Relaxed crystal structures

Zn3In2O4 (R-3m), relaxed in r2SCAN:
{"group": "R-3m", "cell": {"a": 3.075, "c": 43.776}, "sites": [["Zn", "3a", 0, 0, 0], ["Zn", "6c", 0, 0, 0.3896], ["In", "6c", 0, 0, 0.1264], ["O", "6c", 0, 0, 0.0798], ["O", "6c", 0, 0, 0.3061]]}

Zn3In2O4 (R-3m), relaxed in r2SCAN:
{"group": "R-3m", "cell": {"a": 3.247, "c": 84.525}, "sites": [["In", "3a", 0, 0, 0], ["In", "3b", 0, 0, 0.5], ["In", "6c", 0, 0, 0.1318], ["Zn", "6c", 0, 0, 0.2971], ["Zn", "6c", 0, 0, 0.067], ["Zn", "6c", 0, 0, 0.2356], ["O", "6c", 0, 0, 0.3203], ["O", "6c", 0, 0, 0.0437], ["O", "6c", 0, 0, 0.2588], ["O", "6c", 0, 0, 0.1054]]}

Zn3In2O4 (P-3m1), no spin, relaxed in r2SCAN:
{"group": "P-3m1", "cell": {"a": 3.236, "c": 28.017}, "sites": [["In", "1a", 0, 0, 0], ["In", "1b", 0, 0, 0.5], ["In", "2d", "1/3", "2/3", 0.3953], ["Zn", "2d", "2/3", "1/3", 0.1095], ["Zn", "2c", 0, 0, 0.2026], ["Zn", "2d", "2/3", "1/3", 0.2955], ["O", "2d", "2/3", "1/3", 0.0396], ["O", "2c", 0, 0, 0.1324], ["O", "2d", "2/3", "1/3", 0.2255], ["O", "2c", 0, 0, 0.3203]]}

Zn3In2O4 (R3m), relaxed in r2SCAN:
{"group": "R3m", "cell": {"a": 3.256, "c": 42.448}, "sites": [["In", "3a", 0, 0, 0], ["In", "3a", 0, 0, 0.2631], ["Zn", "3a", 0, 0, 0.7347], ["Zn", "3a", 0, 0, 0.1289], ["Zn", "3a", 0, 0, 0.8565], ["O", "3a", 0, 0, 0.0537], ["O", "3a", 0, 0, 0.7813], ["O", "3a", 0, 0, 0.1756], ["O", "3a", 0, 0, 0.9032]]}

Zn3In2O4 (I-4m2), relaxed in r2SCAN:
{"group": "I-4m2", "cell": {"a": 3.2, "c": 27.396}, "sites": [["Zn", "2a", 0, 0, 0], ["Zn", "4e", 0, 0, 0.5838], ["In", "4e", 0, 0, 0.182], ["O", "4f", 0, 0.5, 0.0419], ["O", "4f", 0, 0.5, 0.8745]]}

Zn3In2O4 (P-3m1), relaxed in r2SCAN:
{"group": "P-3m1", "cell": {"a": 3.311, "c": 109.013}, "sites": [["In", "1a", 0, 0, 0], ["In", "1b", 0, 0, 0.5], ["In", "2d", "2/3", "1/3", 0.1241], ["In", "2c", 0, 0, 0.2482], ["In", "2d", "1/3", "2/3", 0.3725], ["In", "2d", "2/3", "1/3", 0.3993], ["In", "2c", 0, 0, 0.4245], ["In", "2d", "1/3", "2/3", 0.4494], ["In", "2d", "2/3", "1/3", 0.4744], ["Zn", "2d", "2/3", "1/3", 0.0278], ["Zn", "2c", 0, 0, 0.0512], ["Zn", "2d", "2/3", "1/3", 0.0747], ["Zn", "2c", 0, 0, 0.0982], ["Zn", "2c", 0, 0, 0.15], ["Zn", "2d", "2/3", "1/3", 0.1735], ["Zn", "2c", 0, 0, 0.1969], ["Zn", "2d", "2/3", "1/3", 0.2204], ["Zn", "2d", "1/3", "2/3", 0.276], ["Zn", "2c", 0, 0, 0.2995], ["Zn", "2d", "1/3", "2/3", 0.323], ["Zn", "2c", 0, 0, 0.3465], ["O", "2d", "2/3", "1/3", 0.0098], ["O", "2c", 0, 0, 0.0332], ["O", "2d", "2/3", "1/3", 0.0567], ["O", "2c", 0, 0, 0.0802], ["O", "2d", "2/3", "1/3", 0.1038], ["O", "2c", 0, 0, 0.1242], ["O", "2d", "2/3", "1/3", 0.1445], ["O", "2c", 0, 0, 0.1681], ["O", "2d", "2/3", "1/3", 0.1915], ["O", "2c", 0, 0, 0.215], ["O", "2d", "2/3", "1/3", 0.2384], ["O", "2d", "1/3", "2/3", 0.258], ["O", "2c", 0, 0, 0.2815], ["O", "2d", "1/3", "2/3", 0.305], ["O", "2c", 0, 0, 0.3285], ["O", "2d", "1/3", "2/3", 0.352]]}

Zn3In2O4 (R-3m), relaxed in r2SCAN:
{"group": "R-3m", "cell": {"a": 3.242, "c": 169.91}, "sites": [["In", "6c", 0, 0, 0.3424], ["In", "6c", 0, 0, 0.4081], ["In", "6c", 0, 0, 0.4738], ["In", "6c", 0, 0, 0.1583], ["Zn", "6c", 0, 0, 0.0261], ["Zn", "6c", 0, 0, 0.3747], ["Zn", "6c", 0, 0, 0.0568], ["Zn", "6c", 0, 0, 0.7595], ["Zn", "6c", 0, 0, 0.4415], ["Zn", "6c", 0, 0, 0.7901], ["O", "6c", 0, 0, 0.3556], ["O", "6c", 0, 0, 0.0376], ["O", "6c", 0, 0, 0.3863], ["O", "6c", 0, 0, 0.0683], ["O", "6c", 0, 0, 0.7479], ["O", "6c", 0, 0, 0.4299], ["O", "6c", 0, 0, 0.7785], ["O", "6c", 0, 0, 0.4606]]}

Zn3In2O4 (R3m), relaxed in r2SCAN:
{"group": "R3m", "cell": {"a": 3.252, "c": 84.302}, "sites": [["In", "3a", 0, 0, 0], ["In", "3a", 0, 0, 0.8908], ["In", "3a", 0, 0, 0.5923], ["In", "3a", 0, 0, 0.2938], ["Zn", "3a", 0, 0, 0.703], ["Zn", "3a", 0, 0, 0.067], ["Zn", "3a", 0, 0, 0.7644], ["Zn", "3a", 0, 0, 0.1286], ["Zn", "3a", 0, 0, 0.826], ["Zn", "3a", 0, 0, 0.1901], ["O", "3a", 0, 0, 0.6796], ["O", "3a", 0, 0, 0.0435], ["O", "3a", 0, 0, 0.741], ["O", "3a", 0, 0, 0.1051], ["O", "3a", 0, 0, 0.8026], ["O", "3a", 0, 0, 0.1667], ["O", "3a", 0, 0, 0.8642], ["O", "3a", 0, 0, 0.32]]}

Zn3In2O4 (R-3m), relaxed in r2SCAN:
{"group": "R-3m", "cell": {"a": 3.24, "c": 169.112}, "sites": [["In", "3a", 0, 0, 0], ["In", "3b", 0, 0, 0.5], ["In", "6c", 0, 0, 0.066], ["In", "6c", 0, 0, 0.132], ["In", "6c", 0, 0, 0.8168], ["Zn", "6c", 0, 0, 0.6837], ["Zn", "6c", 0, 0, 0.0325], ["Zn", "6c", 0, 0, 0.7146], ["Zn", "6c", 0, 0, 0.4175], ["Zn", "6c", 0, 0, 0.0995], ["Zn", "6c", 0, 0, 0.4483], ["O", "6c", 0, 0, 0.0133], ["O", "6c", 0, 0, 0.6954], ["O", "6c", 0, 0, 0.0441], ["O", "6c", 0, 0, 0.7261], ["O", "6c", 0, 0, 0.4059], ["O", "6c", 0, 0, 0.0879], ["O", "6c", 0, 0, 0.4367], ["O", "6c", 0, 0, 0.1188]]}

Zn3In2O4 (P-3m1), relaxed in r2SCAN:
{"group": "P-3m1", "cell": {"a": 3.237, "c": 28.498}, "sites": [["In", "1a", 0, 0, 0], ["In", "1b", 0, 0, 0.5], ["In", "2c", 0, 0, 0.3917], ["Zn", "2d", "2/3", "1/3", 0.1076], ["Zn", "2c", 0, 0, 0.1991], ["Zn", "2d", "2/3", "1/3", 0.2907], ["O", "2d", "2/3", "1/3", 0.0389], ["O", "2c", 0, 0, 0.1301], ["O", "2d", "2/3", "1/3", 0.2218], ["O", "2c", 0, 0, 0.3136]]}

Zn3In2O4 (P-3m1), relaxed in r2SCAN:
{"group": "P-3m1", "cell": {"a": 3.24, "c": 113.226}, "sites": [["In", "2c", 0, 0, 0.0138], ["In", "2c", 0, 0, 0.1124], ["In", "2c", 0, 0, 0.2109], ["In", "2c", 0, 0, 0.2385], ["In", "2c", 0, 0, 0.3371], ["In", "2c", 0, 0, 0.4356], ["In", "2c", 0, 0, 0.4632], ["In", "2d", "1/3", "2/3", 0.4878], ["Zn", "2d", "1/3", "2/3", 0.0392], ["Zn", "2c", 0, 0, 0.0623], ["Zn", "2d", "1/3", "2/3", 0.0853], ["Zn", "2d", "2/3", "1/3", 0.1394], ["Zn", "2c", 0, 0, 0.1624], ["Zn", "2d", "2/3", "1/3", 0.1855], ["Zn", "2d", "1/3", "2/3", 0.2639], ["Zn", "2c", 0, 0, 0.287], ["Zn", "2d", "1/3", "2/3", 0.31], ["Zn", "2d", "2/3", "1/3", 0.3642], ["Zn", "2c", 0, 0, 0.3872], ["Zn", "2d", "2/3", "1/3", 0.4102], ["O", "2c", 0, 0, 0.0335], ["O", "2d", "1/3", "2/3", 0.0566], ["O", "2c", 0, 0, 0.0796], ["O", "2d", "1/3", "2/3", 0.1026], ["O", "2d", "2/3", "1/3", 0.1221], ["O", "2c", 0, 0, 0.1451], ["O", "2d", "2/3", "1/3", 0.1682], ["O", "2c", 0, 0, 0.1912], ["O", "2c", 0, 0, 0.2582], ["O", "2d", "1/3", "2/3", 0.2813], ["O", "2c", 0, 0, 0.3043], ["O", "2d", "1/3", "2/3", 0.3273], ["O", "2d", "2/3", "1/3", 0.3468], ["O", "2c", 0, 0, 0.3698], ["O", "2d", "2/3", "1/3", 0.3928], ["O", "2c", 0, 0, 0.4159]]}

Zn3In2O4 (P-3m1), no spin, relaxed in r2SCAN:
{"group": "P-3m1", "cell": {"a": 3.264, "c": 28.401}, "sites": [["In", "2c", 0, 0, 0.0548], ["In", "2c", 0, 0, 0.4455], ["Zn", "2d", "2/3", "1/3", 0.1636], ["Zn", "2c", 0, 0, 0.2543], ["Zn", "2d", "2/3", "1/3", 0.345], ["O", "2d", "2/3", "1/3", 0.0932], ["O", "2c", 0, 0, 0.1841], ["O", "2d", "2/3", "1/3", 0.275], ["O", "2c", 0, 0, 0.366]]}
